Relaxed structures from a DFT study of these cases:
- Al on In's site with added H near the interface of amorphous Al2O3 on amorphous In3GaZn2O8
- Al on In's site near the interface of amorphous Al2O3 on amorphous In3GaZn2O8

They can include metastable forms and reference structures, such as a clean host or a free molecule. Learned potentials proposed many of the starting structures, and made any amorphous part.

A periodic cell (Al53Ga10HIn29O158Zn20, charge +1), relaxed in r2SCAN:
271
Lattice="11 0 0 0 11 0 0 0 26.1985" pbc="T T T"
O 0.315 10.049 0.21
O 7.516 9.455 0.255
In 8.241 3.494 0.397
O 5.538 7.138 0.646
In 2.546 3.725 0.672
Zn 6.9 0.216 0.806
Zn 3.571 0.324 0.772
O 9.195 5.159 1.055
Ga 5.73 5.252 1.067
In 3.451 7.429 1.101
In 9.377 9.083 1.083
O 5.963 3.178 1.168
O 1.295 7.706 1.161
O 3.851 5.193 1.441
In 0.068 6.001 1.434
Zn 0.052 2.382 1.632
O 9.181 2.214 1.711
O 3.271 9.654 1.74
O 3.301 2.006 1.948
Zn 1.333 9.689 1.947
O 1.039 3.932 2.302
O 9.44 7.469 2.423
O 5.847 0.082 2.453
O 0.876 0.752 2.572
O 8.86 10.495 2.576
In 5.34 2.102 2.814
O 6.502 5.598 2.811
Zn 8.445 5.707 2.762
O 3.925 7.25 3.165
Zn 4.15 5.167 3.432
Ga 10.334 0.054 3.514
Ga 2.341 1.492 3.498
Zn 8.891 2.717 3.528
O 0.563 6.468 3.636
O 0.255 9.4 3.635
In 4.299 9.426 3.562
O 7.183 1.948 3.934
O 9.462 4.481 4.059
Ga 10.204 7.71 4.124
In 7.279 10.659 4.139
O 6.154 8.884 4.249
O 3.54 0.319 4.318
O 4.728 3.497 4.264
Zn 2.308 7.076 4.275
In 0.668 4.398 4.356
O 10.097 1.499 4.586
In 6.421 6.845 4.639
O 2.67 5.248 4.832
O 1.808 2.533 4.937
O 8.556 7.083 5.023
O 2.946 8.654 5.239
Zn 1.196 9.454 5.362
O 8.897 10.134 5.53
In 6.391 2.838 5.645
O 6.891 4.947 5.788
O 10.861 8.069 5.92
O 6.369 0.449 5.968
Zn 4.347 0.461 6.069
In 3.246 3.809 6.141
In 9.002 4.97 6.105
O 5.206 6.855 6.348
In 9.276 1.008 6.442
O 0.154 4.794 6.388
Zn 1.264 1.567 6.599
O 4.62 2.327 6.679
O 8.242 2.901 6.729
In 8.882 8.373 6.816
O 1.194 10.633 6.838
Zn 0.385 6.555 7.119
In 3.878 8.199 7.096
Zn 5.99 5.443 7.468
O 4.346 10.225 7.618
O 10.695 1.86 7.654
O 9.383 6.417 7.689
O 2.248 2.809 7.803
O 7.151 8.66 7.903
O 4.209 4.714 7.971
O 1.726 7.772 7.98
In 6.495 10.681 7.952
Ga 0.906 9.499 8.213
O 8.425 0.474 8.295
In 4.207 2.567 8.761
In 7.95 2.696 8.819
O 10.184 9.221 8.912
O 6.096 1.654 8.992
In 0.519 3.158 9.044
O 7.029 4.696 9.042
O 4.366 7.866 9.152
Zn 8.816 5.642 9.392
O 9.6 3.855 9.716
In 3.888 5.602 9.794
In 6.52 7.962 9.797
O 1.81 9.794 9.847
In 3.988 9.996 9.843
In 9.609 0.106 9.969
O 3.517 1.034 9.981
Zn 1.82 7.805 10.028
O 6.106 10.049 10.16
O 1.957 4.138 10.327
O 0.066 1.501 10.431
O 8.364 7.245 10.441
Zn 1.762 0.695 10.642
O 4.631 3.655 10.645
Ga 9.916 8.172 10.578
O 0.205 6.906 10.675
O 8.185 1.514 10.769
Zn 6.263 1.021 10.85
O 5.62 6.314 10.923
Zn 6.453 4.537 11.05
O 2.843 6.72 11.202
Ga 3.102 3.168 11.619
O 9.925 9.721 11.623
In 9.364 2.845 11.762
In 1.23 5.5 11.939
O 3.853 9.45 11.99
O 2.317 1.646 12.311
O 7.785 4.19 12.354
In 4.543 7.32 12.409
O 10.972 3.8 12.483
O 5.546 0.987 12.61
O 2.903 4.47 12.875
Zn 5.617 10.117 12.899
O 6.244 8.309 13.048
O 10.202 1.089 13.269
H 8.069 7.022 13.373
Ga 10.478 10.087 13.403
Ga 0.985 1.644 13.541
In 2.544 9.379 13.592
O 0.585 8.555 13.74
O 5.58 3.722 13.984
O 0.63 5.819 13.956
O 3.36 7.464 14.028
Ga 5.9 1.919 14.123
Al 7.449 4.122 14.139
Al 10.877 4.278 14.176
O 8.29 7.36 14.249
O 7.706 2.33 14.419
O 1.312 10.969 14.372
Zn 3.856 4.446 14.463
O 9.259 4.576 14.737
O 0.868 2.954 14.788
Al 6.887 8.455 14.756
O 6.39 10.201 14.784
O 9.419 10.077 14.893
Al 0.617 7.224 14.956
In 9.119 1.13 15.328
O 7.039 5.427 15.336
Al 8.754 6.09 15.664
O 3.029 9.401 15.668
O 5.229 1.508 15.86
O 3.982 5.768 15.942
O 10.145 7.288 15.935
Al 3.578 7.628 15.855
O 5.604 7.672 15.885
O 1.853 6.898 16.158
Al 1.761 10.519 16.184
Al 6.138 0.008 16.309
O 2.972 3.524 16.275
Al 9.652 8.97 16.272
Al 5.685 5.823 16.41
O 7.918 8.546 16.493
Al 1.183 2.673 16.566
O 10.34 2.14 16.713
Al 2.295 5.217 16.685
O 7.777 0.427 16.843
O 1.987 1.128 16.795
Al 4.504 2.814 16.93
O 0.242 9.737 16.875
O 0.583 4.375 16.986
O 5.644 4.146 17.262
O 8.795 5.202 17.309
Al 9.731 3.681 17.401
O 5.434 9.836 17.414
Al 6.473 8.277 17.483
O 8.017 2.919 17.844
O 3.789 7.763 17.836
O 6.55 6.424 17.94
Al 7.234 4.494 18.038
O 2.541 10.267 18.18
Al 7.854 1.276 18.382
O 4.144 1.964 18.409
O 2.475 5.328 18.436
Al 4.026 9.412 18.355
Al 0.775 9.645 18.618
Al 2.476 1.111 18.681
O 1.375 2.602 18.702
Al 2.644 6.985 18.942
Al 1.048 4.41 19.099
O 1.271 8.036 19.143
O 6.413 0.629 19.18
O 10.17 3.554 19.178
O 6.775 8.558 19.237
O 10.092 9.136 19.238
O 9.28 0.927 19.378
O 0.753 0.244 19.509
Al 10.835 1.885 19.506
O 10.979 5.794 19.455
Al 7.159 6.822 19.679
O 7.47 4.799 19.817
Al 10.607 7.485 19.9
Al 5.008 1.569 19.958
Al 9.378 5.085 19.993
O 8.869 6.856 20.045
O 4.471 9.388 20.138
Al 6.323 10.017 20.283
Al 9.419 10.383 20.255
O 3.275 0.916 20.399
O 3.368 6.808 20.537
O 5.858 2.87 20.946
O 1.79 4.321 20.883
O 5.87 6.417 20.859
O 7.914 10.241 21.068
O 0.411 1.932 21.235
Al 6.072 4.668 21.311
Al 4.765 7.794 21.291
Al 0.916 0.214 21.435
O 5.499 0.402 21.388
O 2.032 9.842 21.538
Al 3.74 10.521 21.482
O 9.784 4.646 21.649
Al 2.886 5.518 21.633
O 0.096 7.462 21.618
O 10.372 10.427 21.716
O 6.106 8.816 21.961
Al 1.327 3.111 22.088
O 4.302 4.598 22.205
Al 6.44 1.716 22.293
Al 1.647 8.173 22.385
Al 0.052 5.78 22.534
O 3.567 8.267 22.589
O 8.108 2.291 22.692
Al 7.5 9.585 22.652
O 7.124 4.861 22.821
O 1.825 6.314 22.796
O 2.716 2.427 23.007
Al 8.758 4.087 22.986
O 0.594 4.056 23.337
O 3.927 10.916 23.3
O 0.964 0.437 23.42
Al 10.401 10.004 23.413
Al 4.086 3.425 23.526
O 8.924 8.904 23.46
O 6.977 0.084 23.578
O 5.532 2.408 23.688
O 9.763 5.899 23.776
Al 2.598 0.869 23.881
O 0.693 8.816 23.861
O 4.934 6.411 24.113
Al 6.49 5.748 24.244
Al 4.075 7.886 24.216
Al 8.464 1.462 24.251
Al 9.179 7.388 24.419
Al 5.354 10.784 24.356
O 9.779 0.307 24.563
O 9.294 3.357 24.604
O 7.486 7.108 24.842
O 5.317 9.079 24.828
Al 0.03 3.829 24.969
O 3.957 3.381 25.314
Al 0.478 0.588 25.359
O 2.752 8.022 25.354
O 2.3 0.606 25.558
Al 5.641 2.583 25.599
O 6.548 4.584 25.583
Al 0.959 8.392 25.624
O 7.41 1.77 25.66
O 5.141 0.752 25.837
O 10.202 7.758 25.802
Al 6.485 8.195 25.838
O 0.408 2.309 25.864
O 0.972 4.924 25.992

A periodic cell (Al53Ga10HIn29O158Zn20, charge +1), relaxed in r2SCAN:
271
Lattice="11 0 0 0 11 0 0 0 26.1985" pbc="T T T"
O 0.332 10.046 0.208
O 7.528 9.454 0.25
In 8.255 3.492 0.392
O 5.548 7.129 0.647
In 2.548 3.715 0.664
Zn 6.927 0.216 0.821
Zn 3.599 0.314 0.777
Ga 5.731 5.238 1.069
O 9.199 5.158 1.057
In 3.464 7.42 1.107
In 9.389 9.092 1.075
O 5.966 3.173 1.169
O 1.311 7.703 1.169
O 3.85 5.184 1.438
In 0.068 6.008 1.425
Zn 0.051 2.39 1.632
O 9.183 2.212 1.713
O 3.272 9.647 1.74
O 3.295 2.003 1.942
Zn 1.336 9.694 1.949
O 1.043 3.93 2.303
O 5.833 0.08 2.445
O 9.421 7.474 2.404
O 0.865 0.755 2.571
O 8.837 10.508 2.558
In 5.328 2.1 2.809
O 6.495 5.584 2.808
Zn 8.434 5.709 2.758
O 3.93 7.235 3.175
Zn 4.117 5.146 3.431
Ga 10.311 0.067 3.497
Ga 2.329 1.501 3.492
Zn 8.87 2.712 3.528
O 0.538 6.468 3.624
O 0.221 9.404 3.609
In 4.282 9.43 3.565
O 7.163 1.945 3.934
O 9.44 4.475 4.055
Ga 10.172 7.708 4.103
In 7.252 10.663 4.135
O 3.523 0.324 4.31
O 4.697 3.482 4.262
In 0.64 4.4 4.349
Zn 2.287 7.069 4.251
O 6.13 8.885 4.255
O 10.072 1.494 4.591
In 6.374 6.835 4.62
O 2.64 5.247 4.83
O 1.784 2.539 4.929
O 8.514 7.071 4.992
O 2.899 8.663 5.207
Zn 1.147 9.456 5.34
O 8.857 10.138 5.52
In 6.351 2.825 5.645
O 6.849 4.94 5.779
O 10.807 8.075 5.891
O 6.329 0.455 5.964
Zn 4.305 0.461 6.069
In 3.202 3.807 6.15
In 8.96 4.954 6.095
O 5.158 6.851 6.333
In 9.235 1.003 6.448
O 0.117 4.799 6.378
Zn 1.212 1.587 6.577
O 4.577 2.323 6.685
O 8.193 2.893 6.734
In 8.821 8.369 6.772
O 1.136 10.653 6.801
Zn 0.329 6.566 7.089
In 3.823 8.203 7.057
Zn 5.926 5.421 7.446
O 10.652 1.889 7.627
O 4.296 10.216 7.61
O 9.329 6.422 7.67
O 2.203 2.792 7.819
O 7.083 8.671 7.844
O 1.655 7.807 7.932
O 4.146 4.712 7.95
In 6.445 10.689 7.95
Ga 0.843 9.543 8.185
O 8.385 0.468 8.309
In 4.155 2.536 8.768
In 7.898 2.666 8.83
O 10.11 9.237 8.86
O 6.042 1.621 9.001
In 0.463 3.152 9.05
O 6.947 4.668 9.026
O 4.277 7.846 9.111
Zn 8.74 5.588 9.347
O 9.539 3.83 9.692
In 6.386 7.914 9.679
In 3.766 5.572 9.769
O 1.739 9.805 9.832
In 3.922 9.958 9.851
In 9.518 0.084 10.03
O 3.487 0.987 9.987
Zn 1.66 7.821 9.952
O 6.037 9.999 10.172
O 1.913 4.188 10.303
O 0.003 1.47 10.418
O 8.2 7.19 10.351
Ga 9.751 8.116 10.416
Zn 1.721 0.727 10.633
O 4.567 3.639 10.622
O 0.075 6.901 10.607
O 8.121 1.515 10.788
Zn 6.206 0.991 10.865
O 5.49 6.309 10.921
Zn 6.382 4.549 11.03
O 2.708 6.785 11.123
Ga 3.029 3.24 11.629
O 9.689 9.569 11.585
In 9.328 2.86 11.79
In 1.151 5.586 11.93
O 3.824 9.421 12.063
O 2.231 1.727 12.284
O 7.736 4.213 12.318
O 10.903 3.989 12.381
In 4.338 7.2 12.406
O 5.52 1.034 12.642
H 6.982 7.828 12.673
O 3.003 4.655 12.788
Zn 5.434 10.149 12.989
O 6.142 8.141 13.073
O 10.096 1.489 13.301
Ga 9.777 9.097 13.402
Ga 0.922 1.55 13.554
In 2.403 9.4 13.623
O 0.517 8.424 13.749
O 8.448 7.927 13.844
O 5.593 3.862 14.047
O 0.746 5.749 14.043
Ga 5.902 2.044 14.102
Al 7.481 4.234 14.101
Al 10.905 4.24 14.113
O 3.278 7.497 14.068
O 1.466 0.051 14.466
O 7.674 2.447 14.467
Zn 3.8 4.482 14.465
O 0.972 2.982 14.717
O 9.311 4.595 14.728
O 6.383 10.155 14.713
Al 7.013 8.456 14.793
O 9.577 10.146 14.918
Al 0.676 7.159 15.015
In 9.151 1.174 15.211
O 7.178 5.689 15.224
O 3.045 9.403 15.7
O 5.237 1.513 15.813
Al 8.886 6.004 15.774
O 10.137 7.295 15.91
Al 3.597 7.66 15.893
O 5.649 7.716 15.879
O 4.034 5.817 15.953
Al 6.156 0.014 16.237
O 3.039 3.555 16.241
Al 1.816 10.569 16.221
O 1.878 6.904 16.256
Al 9.709 9.029 16.303
Al 5.766 5.873 16.351
Al 1.213 2.689 16.48
O 7.961 8.574 16.489
O 10.386 2.151 16.648
Al 2.358 5.22 16.724
O 7.795 0.443 16.764
O 2.03 1.184 16.854
Al 4.57 2.833 16.889
O 0.304 9.741 16.915
O 0.66 4.35 17.04
O 5.755 4.164 17.132
O 8.845 5.14 17.341
Al 9.761 3.601 17.449
O 5.471 9.867 17.391
Al 6.503 8.301 17.481
O 8.044 2.889 17.873
O 6.613 6.429 17.915
O 3.849 7.788 17.86
Al 7.264 4.468 18.055
O 2.588 10.305 18.203
Al 7.895 1.227 18.342
O 4.224 2.029 18.4
Al 4.074 9.445 18.359
O 2.549 5.323 18.472
Al 2.541 1.163 18.694
Al 0.831 9.65 18.65
O 1.421 2.599 18.817
Al 2.702 6.992 18.956
Al 1.102 4.399 19.108
O 6.461 0.61 19.174
O 10.191 3.525 19.209
O 1.324 8.037 19.166
O 6.81 8.563 19.23
O 10.132 9.116 19.238
O 9.323 0.897 19.349
O 0.013 5.78 19.439
O 0.775 0.224 19.569
Al 10.88 1.869 19.557
Al 7.196 6.824 19.67
O 7.496 4.799 19.817
Al 5.074 1.581 19.945
Al 10.653 7.471 19.9
Al 9.417 5.074 20
O 8.908 6.845 20.036
O 4.515 9.4 20.144
Al 6.366 10.02 20.291
Al 9.469 10.368 20.256
O 3.356 0.932 20.378
O 3.407 6.814 20.557
O 5.902 2.882 20.943
O 1.807 4.341 20.915
O 5.907 6.425 20.854
O 7.96 10.229 21.069
O 0.418 1.919 21.292
Al 6.102 4.678 21.318
Al 4.801 7.802 21.302
O 5.555 0.412 21.392
Al 0.931 0.203 21.477
Al 3.786 10.544 21.478
O 0.141 7.448 21.618
O 2.08 9.86 21.558
O 9.816 4.646 21.658
Al 2.918 5.527 21.654
O 10.396 10.4 21.739
O 6.142 8.82 21.967
Al 1.352 3.114 22.103
O 4.335 4.595 22.209
Al 6.472 1.732 22.291
Al 1.687 8.174 22.395
Al 0.092 5.776 22.547
O 3.601 8.268 22.6
O 8.139 2.289 22.7
Al 7.538 9.583 22.656
O 7.155 4.863 22.825
O 1.864 6.32 22.824
O 2.743 2.416 23.007
Al 8.79 4.086 22.995
O 3.968 10.926 23.299
O 0.991 0.423 23.444
O 0.626 4.059 23.353
Al 10.42 9.986 23.436
Al 4.11 3.418 23.525
O 8.947 8.89 23.476
O 7.02 0.078 23.593
O 5.561 2.41 23.688
O 9.793 5.894 23.782
Al 2.63 0.861 23.891
O 0.719 8.805 23.868
O 4.959 6.406 24.113
Al 6.512 5.74 24.25
Al 4.098 7.879 24.225
Al 8.469 1.434 24.253
Al 9.2 7.374 24.431
Al 5.389 10.778 24.361
O 9.8 0.301 24.573
O 9.316 3.361 24.614
O 5.339 9.073 24.832
O 7.508 7.094 24.858
Al 0.045 3.831 24.977
O 3.971 3.374 25.311
Al 0.505 0.588 25.362
O 2.774 8.016 25.361
O 2.327 0.602 25.567
Al 5.657 2.579 25.601
O 6.558 4.572 25.584
Al 0.983 8.385 25.631
O 7.428 1.766 25.666
O 5.162 0.749 25.836
O 10.225 7.75 25.811
Al 6.502 8.186 25.844
O 0.436 2.311 25.869
O 0.983 4.929 25.998

A periodic cell (Al53Ga10HIn29O158Zn20, net moment 1 μB), relaxed in r2SCAN:
271
Lattice="11 0 0 0 11 0 0 0 26.1985" pbc="T T T"
O 7.532 9.458 0.239
O 0.337 10.045 0.194
In 8.226 3.504 0.418
O 5.531 7.134 0.625
In 2.548 3.71 0.67
Zn 6.958 0.229 0.826
Zn 3.607 0.315 0.785
O 9.202 5.17 1.03
Ga 5.721 5.246 1.065
In 3.448 7.425 1.105
In 9.387 9.081 1.086
O 5.965 3.17 1.16
O 1.294 7.698 1.155
O 3.845 5.187 1.428
In 0.081 5.983 1.45
Zn 0.044 2.376 1.643
O 9.173 2.22 1.712
O 3.27 9.642 1.733
O 3.288 2.005 1.936
Zn 1.334 9.698 1.948
O 1.028 3.935 2.296
O 5.841 0.092 2.423
O 9.422 7.467 2.413
O 8.839 10.517 2.543
O 0.86 0.746 2.57
Zn 8.438 5.709 2.747
In 5.325 2.101 2.814
O 6.501 5.589 2.787
O 3.916 7.231 3.164
Zn 4.126 5.162 3.431
Ga 10.304 0.052 3.52
Ga 2.327 1.492 3.492
Zn 8.87 2.72 3.535
O 0.543 6.462 3.626
O 0.221 9.394 3.604
In 4.279 9.417 3.572
O 7.165 1.948 3.934
O 9.439 4.488 4.048
Ga 10.178 7.7 4.117
In 7.25 10.663 4.131
O 6.149 8.874 4.208
O 3.544 0.33 4.292
O 4.708 3.498 4.252
Zn 2.29 7.069 4.276
In 0.64 4.39 4.36
O 10.085 1.509 4.581
In 6.391 6.836 4.63
O 2.638 5.243 4.822
O 1.788 2.536 4.924
O 8.527 7.078 5.014
O 2.925 8.659 5.213
Zn 1.167 9.444 5.328
O 8.887 10.144 5.492
In 6.36 2.834 5.648
O 6.853 4.948 5.785
O 10.832 8.067 5.898
O 6.332 0.44 5.958
Zn 4.305 0.462 6.068
In 3.215 3.82 6.149
In 8.964 4.976 6.101
O 5.176 6.872 6.343
In 9.242 1.014 6.436
O 0.112 4.787 6.389
Zn 1.238 1.568 6.583
O 4.584 2.325 6.673
O 8.218 2.905 6.727
In 8.842 8.388 6.796
O 1.214 10.636 6.788
Zn 0.347 6.555 7.114
In 3.83 8.201 7.094
Zn 5.942 5.453 7.465
O 4.298 10.23 7.621
O 10.682 1.788 7.674
O 9.35 6.435 7.691
O 2.203 2.813 7.793
O 1.686 7.792 7.946
O 7.117 8.673 7.908
O 4.167 4.714 7.965
In 6.439 10.682 7.954
Ga 0.879 9.529 8.168
O 8.367 0.48 8.278
In 4.157 2.562 8.759
In 7.884 2.685 8.821
O 10.127 9.243 8.815
O 6.035 1.631 8.993
In 0.471 3.158 9.03
O 6.962 4.683 9.042
O 4.296 7.879 9.16
Zn 8.746 5.604 9.363
O 9.549 3.836 9.678
In 3.828 5.572 9.805
In 6.427 7.949 9.779
O 1.736 9.813 9.827
In 3.925 10.011 9.851
In 9.543 0.113 9.955
O 3.446 1.046 9.993
Zn 1.772 7.819 9.976
O 6.039 10.041 10.204
O 1.937 4.14 10.305
O 8.271 7.205 10.42
Ga 9.831 8.123 10.366
O 10.988 1.507 10.451
Zn 1.685 0.692 10.647
O 4.6 3.629 10.648
O 0.154 6.919 10.613
O 8.126 1.513 10.768
Zn 6.213 1.023 10.864
O 5.534 6.311 10.951
Zn 6.409 4.554 11.057
O 2.769 6.752 11.182
O 9.758 9.601 11.536
Ga 3.046 3.148 11.604
In 9.354 2.835 11.761
In 1.196 5.537 11.914
O 3.761 9.48 12.024
O 2.225 1.65 12.305
O 7.765 4.199 12.347
O 10.893 3.978 12.392
In 4.411 7.318 12.42
O 5.506 1.047 12.645
O 2.93 4.507 12.818
H 8.07 7.661 12.881
Zn 5.5 10.147 12.911
O 6.088 8.287 13.094
O 10.083 1.442 13.31
Ga 9.9 9.243 13.334
Ga 0.911 1.543 13.561
In 2.43 9.434 13.617
O 8.474 7.994 13.7
O 0.533 8.449 13.742
O 0.734 5.749 14.026
Ga 5.896 2.023 14.121
O 5.606 3.854 14.084
Al 7.485 4.209 14.118
Al 10.905 4.239 14.114
O 3.225 7.487 14.059
Zn 3.81 4.497 14.435
O 1.416 0.035 14.492
O 7.665 2.432 14.509
O 0.94 2.965 14.737
Al 6.884 8.504 14.704
O 6.427 10.244 14.738
O 9.32 4.567 14.777
O 9.539 10.119 14.894
Al 0.689 7.163 14.98
In 9.147 1.165 15.223
O 7.195 5.701 15.221
O 3.03 9.4 15.713
Al 8.889 5.97 15.82
O 10.109 7.293 15.836
O 5.24 1.525 15.851
O 4.019 5.805 15.941
Al 3.573 7.651 15.87
O 5.61 7.717 15.866
Al 1.794 10.559 16.226
Al 6.173 0.036 16.269
O 3.015 3.545 16.262
Al 5.756 5.874 16.333
O 1.853 6.892 16.257
Al 9.687 9.014 16.281
O 7.938 8.53 16.399
Al 1.208 2.678 16.492
O 10.381 2.123 16.679
Al 2.344 5.21 16.718
O 7.829 0.416 16.802
O 2.021 1.17 16.867
Al 4.553 2.841 16.902
O 0.272 9.729 16.915
O 0.636 4.339 17.05
O 5.742 4.173 17.136
O 8.847 5.138 17.385
Al 6.502 8.299 17.443
O 5.467 9.863 17.385
Al 9.761 3.589 17.453
O 8.033 2.887 17.869
O 6.61 6.431 17.896
O 3.83 7.776 17.852
Al 7.248 4.463 18.06
O 2.571 10.292 18.212
Al 4.061 9.433 18.34
Al 7.897 1.23 18.36
O 4.209 2.036 18.415
O 2.533 5.318 18.468
Al 2.531 1.156 18.701
Al 0.813 9.647 18.653
O 1.413 2.595 18.821
Al 2.684 6.989 18.948
Al 1.088 4.396 19.106
O 6.449 0.613 19.164
O 10.181 3.519 19.215
O 1.304 8.03 19.16
O 6.816 8.568 19.198
O 10.117 9.116 19.247
O 9.314 0.907 19.375
O 0 5.778 19.434
O 0.759 0.221 19.571
Al 10.874 1.868 19.563
Al 7.182 6.83 19.654
O 7.48 4.794 19.816
Al 10.638 7.468 19.9
Al 5.064 1.576 19.953
Al 9.403 5.072 19.99
O 8.892 6.842 20.026
O 4.507 9.39 20.129
Al 6.356 10.013 20.273
Al 9.462 10.371 20.265
O 3.339 0.924 20.383
O 3.387 6.814 20.552
O 5.89 6.42 20.831
O 5.901 2.87 20.95
O 1.791 4.342 20.915
O 7.947 10.227 21.059
O 0.413 1.919 21.295
Al 6.094 4.671 21.311
Al 4.788 7.796 21.292
O 5.543 0.4 21.378
Al 0.926 0.203 21.487
O 2.066 9.849 21.547
Al 3.776 10.53 21.474
O 9.808 4.652 21.648
O 0.126 7.445 21.616
Al 2.906 5.526 21.65
O 10.387 10.405 21.746
O 6.138 8.807 21.944
Al 1.341 3.116 22.108
O 4.326 4.593 22.194
Al 6.476 1.706 22.305
Al 1.673 8.176 22.393
Al 0.078 5.776 22.544
O 3.593 8.274 22.591
Al 7.517 9.59 22.649
O 8.139 2.303 22.696
O 7.144 4.875 22.817
O 1.851 6.321 22.819
O 2.737 2.429 23.006
Al 8.784 4.113 22.995
O 3.959 10.928 23.291
O 1 0.428 23.438
O 0.605 4.062 23.354
Al 10.4 9.986 23.442
Al 4.11 3.424 23.522
O 8.927 8.895 23.468
O 6.988 0.086 23.561
O 5.557 2.413 23.682
O 9.761 5.892 23.767
Al 2.634 0.874 23.892
O 0.705 8.807 23.859
O 4.941 6.405 24.082
Al 6.495 5.746 24.244
Al 4.089 7.882 24.22
Al 8.519 1.51 24.267
Al 9.179 7.377 24.427
Al 5.379 10.782 24.358
O 9.802 0.316 24.564
O 9.31 3.356 24.61
O 7.489 7.102 24.848
O 5.334 9.075 24.818
Al 0.042 3.825 24.987
O 3.968 3.377 25.304
O 2.762 8.019 25.348
Al 0.512 0.585 25.364
O 2.333 0.612 25.567
Al 5.652 2.575 25.596
O 6.548 4.579 25.574
Al 0.969 8.384 25.627
O 7.43 1.773 25.655
O 5.158 0.754 25.826
O 10.209 7.764 25.792
Al 6.495 8.198 25.844
O 0.424 2.304 25.869
O 0.985 4.927 25.991
